Relaxed structures from a DFT study of Rh on Co's site in Co (Fm-3m)

They can include metastable forms and reference structures, such as a clean host or a free molecule. Learned potentials proposed many of the starting structures, and made any amorphous part.

A periodic cell (Co107Rh, net moment 182.3 μB), relaxed in RPBE:
108
Lattice="0 -10.6665 0 -10.6665 0 0 0 0 -10.6665" pbc="T T T"
Co -7.11 -8.889 -8.889
Co -3.556 -8.889 -8.889
Rh 0 -8.889 -8.889
Co -8.857 -7.079 -8.889
Co -5.333 -7.11 -8.889
Co -1.81 -7.079 -8.889
Co -7.104 -5.326 -8.889
Co -3.563 -5.326 -8.889
Co 0 -5.332 -8.889
Co -8.888 -3.555 -8.889
Co -5.333 -3.555 -8.889
Co -1.778 -3.555 -8.889
Co -7.104 -1.785 -8.889
Co -3.563 -1.785 -8.889
Co 0 -1.779 -8.889
Co -8.857 -0.032 -8.889
Co -5.333 -0.001 -8.889
Co -1.81 -0.032 -8.889
Co -8.857 -8.889 -7.079
Co -5.333 -8.889 -7.11
Co -1.81 -8.889 -7.079
Co -7.106 -7.107 -7.107
Co -3.561 -7.107 -7.107
Co 0 -7.079 -7.079
Co -8.884 -5.328 -7.107
Co -5.333 -5.33 -7.109
Co -1.782 -5.328 -7.107
Co -7.108 -3.555 -7.109
Co -3.559 -3.555 -7.109
Co 0 -3.555 -7.11
Co -8.884 -1.783 -7.107
Co -5.333 -1.781 -7.109
Co -1.782 -1.783 -7.107
Co -7.106 -0.004 -7.107
Co -3.561 -0.004 -7.107
Co 0 -0.032 -7.079
Co -7.104 -8.889 -5.326
Co -3.563 -8.889 -5.326
Co 0 -8.889 -5.332
Co -8.884 -7.107 -5.328
Co -5.333 -7.109 -5.33
Co -1.782 -7.107 -5.328
Co -7.109 -5.331 -5.331
Co -3.558 -5.331 -5.331
Co 0 -5.326 -5.326
Co -8.887 -3.555 -5.33
Co -5.333 -3.555 -5.331
Co -1.78 -3.555 -5.33
Co -7.109 -1.78 -5.331
Co -3.558 -1.78 -5.331
Co 0 -1.785 -5.326
Co -8.884 -0.004 -5.328
Co -5.333 -0.002 -5.33
Co -1.782 -0.004 -5.328
Co -8.888 -8.889 -3.555
Co -5.333 -8.889 -3.555
Co -1.778 -8.889 -3.555
Co -7.108 -7.109 -3.555
Co -3.559 -7.109 -3.555
Co 0 -7.11 -3.555
Co -8.887 -5.33 -3.555
Co -5.333 -5.331 -3.555
Co -1.78 -5.33 -3.555
Co -7.109 -3.555 -3.555
Co -3.557 -3.555 -3.555
Co 0 -3.555 -3.555
Co -8.887 -1.781 -3.555
Co -5.333 -1.779 -3.555
Co -1.78 -1.781 -3.555
Co -7.108 -0.002 -3.555
Co -3.559 -0.002 -3.555
Co 0 -0.001 -3.555
Co -7.104 -8.889 -1.785
Co -3.563 -8.889 -1.785
Co 0 -8.889 -1.779
Co -8.884 -7.107 -1.783
Co -5.333 -7.109 -1.781
Co -1.782 -7.107 -1.783
Co -7.109 -5.331 -1.78
Co -3.558 -5.331 -1.78
Co 0 -5.326 -1.785
Co -8.887 -3.555 -1.781
Co -5.333 -3.555 -1.779
Co -1.78 -3.555 -1.781
Co -7.109 -1.78 -1.78
Co -3.558 -1.78 -1.78
Co 0 -1.785 -1.785
Co -8.884 -0.004 -1.783
Co -5.333 -0.002 -1.781
Co -1.782 -0.004 -1.783
Co -8.857 -8.889 -0.032
Co -5.333 -8.889 -0.001
Co -1.81 -8.889 -0.032
Co -7.106 -7.107 -0.004
Co -3.561 -7.107 -0.004
Co 0 -7.079 -0.032
Co -8.884 -5.328 -0.004
Co -5.333 -5.33 -0.002
Co -1.782 -5.328 -0.004
Co -7.108 -3.555 -0.002
Co -3.559 -3.555 -0.002
Co 0 -3.555 -0.001
Co -8.884 -1.783 -0.004
Co -5.333 -1.781 -0.002
Co -1.782 -1.783 -0.004
Co -7.106 -0.004 -0.004
Co -3.561 -0.004 -0.004
Co 0 -0.032 -0.032

A periodic cell (Co107Rh, net moment 173.3 μB), relaxed in PBEsol:
108
Lattice="0 -10.3999 0 -10.3999 0 0 0 0 -10.3999" pbc="T T T"
Co -6.931 -8.667 -8.667
Co -3.469 -8.667 -8.667
Rh 0 -8.667 -8.667
Co -8.634 -6.901 -8.667
Co -5.2 -6.932 -8.667
Co -1.766 -6.901 -8.667
Co -6.926 -5.192 -8.667
Co -3.474 -5.192 -8.667
Co 0 -5.198 -8.667
Co -8.666 -3.467 -8.667
Co -5.2 -3.467 -8.667
Co -1.734 -3.467 -8.667
Co -6.926 -1.741 -8.667
Co -3.474 -1.741 -8.667
Co 0 -1.735 -8.667
Co -8.634 -0.033 -8.667
Co -5.2 -0.001 -8.667
Co -1.766 -0.033 -8.667
Co -8.634 -8.667 -6.901
Co -5.2 -8.667 -6.932
Co -1.766 -8.667 -6.901
Co -6.927 -6.929 -6.929
Co -3.472 -6.929 -6.929
Co 0 -6.901 -6.901
Co -8.662 -5.194 -6.929
Co -5.2 -5.197 -6.932
Co -1.738 -5.194 -6.929
Co -6.93 -3.467 -6.932
Co -3.47 -3.467 -6.932
Co 0 -3.467 -6.932
Co -8.662 -1.739 -6.929
Co -5.2 -1.736 -6.932
Co -1.738 -1.739 -6.929
Co -6.927 -0.004 -6.929
Co -3.472 -0.004 -6.929
Co 0 -0.033 -6.901
Co -6.926 -8.667 -5.192
Co -3.474 -8.667 -5.192
Co 0 -8.667 -5.198
Co -8.662 -6.929 -5.194
Co -5.2 -6.932 -5.197
Co -1.738 -6.929 -5.194
Co -6.931 -5.198 -5.198
Co -3.469 -5.198 -5.198
Co 0 -5.192 -5.192
Co -8.665 -3.467 -5.197
Co -5.2 -3.467 -5.199
Co -1.735 -3.467 -5.197
Co -6.931 -1.736 -5.198
Co -3.469 -1.736 -5.198
Co 0 -1.741 -5.192
Co -8.662 -0.004 -5.194
Co -5.2 -0.002 -5.197
Co -1.738 -0.004 -5.194
Co -8.666 -8.667 -3.467
Co -5.2 -8.667 -3.467
Co -1.734 -8.667 -3.467
Co -6.93 -6.932 -3.467
Co -3.47 -6.932 -3.467
Co 0 -6.932 -3.467
Co -8.665 -5.197 -3.467
Co -5.2 -5.199 -3.467
Co -1.735 -5.197 -3.467
Co -6.932 -3.467 -3.467
Co -3.468 -3.467 -3.467
Co 0 -3.467 -3.467
Co -8.665 -1.736 -3.467
Co -5.2 -1.735 -3.467
Co -1.735 -1.736 -3.467
Co -6.93 -0.002 -3.467
Co -3.47 -0.002 -3.467
Co 0 -0.001 -3.467
Co -6.926 -8.667 -1.741
Co -3.474 -8.667 -1.741
Co 0 -8.667 -1.735
Co -8.662 -6.929 -1.739
Co -5.2 -6.932 -1.736
Co -1.738 -6.929 -1.739
Co -6.931 -5.198 -1.736
Co -3.469 -5.198 -1.736
Co 0 -5.192 -1.741
Co -8.665 -3.467 -1.736
Co -5.2 -3.467 -1.735
Co -1.735 -3.467 -1.736
Co -6.931 -1.736 -1.736
Co -3.469 -1.736 -1.736
Co 0 -1.741 -1.741
Co -8.662 -0.004 -1.739
Co -5.2 -0.002 -1.736
Co -1.738 -0.004 -1.739
Co -8.634 -8.667 -0.033
Co -5.2 -8.667 -0.001
Co -1.766 -8.667 -0.033
Co -6.927 -6.929 -0.004
Co -3.472 -6.929 -0.004
Co 0 -6.901 -0.033
Co -8.662 -5.194 -0.004
Co -5.2 -5.197 -0.002
Co -1.738 -5.194 -0.004
Co -6.93 -3.467 -0.002
Co -3.47 -3.467 -0.002
Co 0 -3.467 -0.001
Co -8.662 -1.739 -0.004
Co -5.2 -1.736 -0.002
Co -1.738 -1.739 -0.004
Co -6.927 -0.004 -0.004
Co -3.472 -0.004 -0.004
Co 0 -0.033 -0.033
